Co4NiAg3 (Cmmm)

Co4NiAg3 was modelled from Ni5Ag3 (Cmmm; itself a constructed crystal) by replacing 80% of the Ni by Co in an ordered pattern.

Method
PBEsol: plane-wave DFT (VASP), gave the structure
HSE06: hybrid DFT (our DFT code), at the PBEsol geometry

Computing times, on virtual CPUs of a shared AMD EPYC server
Method | k-points | One run
PBEsol (VASP) | 7×7×10 | not given
HSE06 (our DFT code) | 6×6×8 | 1.7 min on 12 CPUs
PBEsol+DMFT (w2dynamics) | 10×6×6 | not given
One run is the wall time to compute the 8-atom cell from scratch, at fixed geometry with those k-points, plus any analysis of its bands, orbitals and charges, which differs between methods. DMFT's k-points and times are for primitive cells, which can have fewer atoms, and one run covers its bands and all the iterations of its loop.

A machine-learned potential finds that this structure, once disturbed, distorts and gains at least 12 meV per atom. The anisotropy is the energy with the spins across an axis, as a mean over such directions, less that with them along it. Here that axis is the orthorhombic axis of 7.38 Å. It is the spin-orbit part alone, with no dipolar or shape energy, for a perfectly ordered crystal at 0 K, from the magnetic force theorem on a finer k-mesh than the one listed (in the first method, 12×12×18). In tests on 17 metals, PBEsol gave the measured sign for 16, but came within a factor of two for only 10. HSE06 tends to make a metal's bands too wide and its moments too large, so a GGA is often nearer to measurement. Bulk Co4NiAg3 was computed with parallel spins. At its relaxed geometry under PBEsol, the lower of two antiparallel starts ends about 60 meV per magnetic atom higher, and no other order was tried.

Structure
{"space_group": "Cmmm (No. 65)", "abc_angstrom": [7.376, 7.701, 3.605], "angles": [90, 90, 90], "sites": [["Ni", "2a", 0, 0, 0], ["Co", "4e", 0.25, 0.25, 0], ["Co", "4j", 0, 0.2418, 0.5], ["Ag", "2b", 0, 0.5, 0], ["Ag", "4h", 0.2404, 0, 0.5]]}

Properties
Formation energy (eV/atom): PBEsol gives 0.412
Spin moment per atom (μB): PBEsol gives 0.90, HSE06 gives 1.13
Volume per atom (Å³): PBEsol gives 12.80
Magnetocrystalline anisotropy (positive for an easy axis), in meV/atom: PBEsol gives −0.056

It has no band gap in PBEsol, and the states at the Fermi level are mainly Co d. It has none in HSE06 either. r2SCAN in our DFT code has no result, as it relaxes the crystal to another structure. Dynamical mean-field theory (PBEsol+DMFT in w2dynamics; U = 7.3 eV and J = 0.88 eV on Co d; U = 8.5 eV and J = 0.93 eV on Ni d) describes the paramagnet at 600 K. Such results depend on U and J. The paramagnet is a metal whose quasiparticles are damped, so its mass enhancement is rough. It has a mass enhancement of 6.6 and unscreened d moments of up to 1.6 μB.

Stability
At 0 K, PBEsol in our DFT code finds no imaginary vibration at the zone centre, though the machine-learned potential PET-OMat-S finds it unstable, with imaginary vibration in a supercell of 64 atoms (down to 59i cm⁻¹). In PBEsol it is unstable against its elements.